Relaxed structures: Fm-3m Ag(110) on P-3m1 CaZn2As2(0001)

5 cells of Ag(110) on 4 of CaZn2As2(0001), with [001] along [11-20]; the film is strained by +1.2% and −0.8% in the plane and −0.2% along its normal. The learned potential PET-MAD placed the film on the substrate, for up to three pairs of terminations. DFT then relaxed up to 6 Å on each side of the interface, with the rest of the substrate held and the rest of the film rigid, and the same atoms of each slab alone.

The strained slab of Fm-3m Ag(110) alone (Ag40), relaxed in r2SCAN+rVV10:
40
Lattice="4.1336 0 0 0 14.3191 0 0 0 23.04" pbc="T T F"
Ag 3.203 1.646 6.575
Ag 3.204 4.511 6.574
Ag 3.203 7.376 6.573
Ag 3.205 10.239 6.574
Ag 3.206 13.102 6.573
Ag 1.141 0.217 7.882
Ag 1.138 3.079 7.882
Ag 1.137 5.943 7.882
Ag 1.139 8.807 7.883
Ag 1.14 11.673 7.883
Ag 3.208 1.649 9.387
Ag 3.206 4.515 9.389
Ag 3.208 7.377 9.386
Ag 3.207 10.241 9.386
Ag 3.209 13.105 9.388
Ag 1.141 0.216 10.797
Ag 1.141 3.079 10.796
Ag 1.14 5.943 10.798
Ag 1.142 8.807 10.798
Ag 1.142 11.671 10.796
Ag 3.208 1.644 12.242
Ag 3.208 4.508 12.242
Ag 3.208 7.372 12.242
Ag 3.208 10.236 12.242
Ag 3.208 13.099 12.242
Ag 1.14 0.215 13.658
Ag 1.14 3.079 13.658
Ag 1.14 5.943 13.658
Ag 1.14 8.807 13.658
Ag 1.14 11.67 13.658
Ag 3.205 1.644 15.159
Ag 3.205 4.508 15.159
Ag 3.205 7.372 15.159
Ag 3.205 10.236 15.159
Ag 3.205 13.099 15.159
Ag 1.137 0.211 16.467
Ag 1.137 3.075 16.467
Ag 1.137 5.939 16.467
Ag 1.137 8.803 16.467
Ag 1.137 11.667 16.467
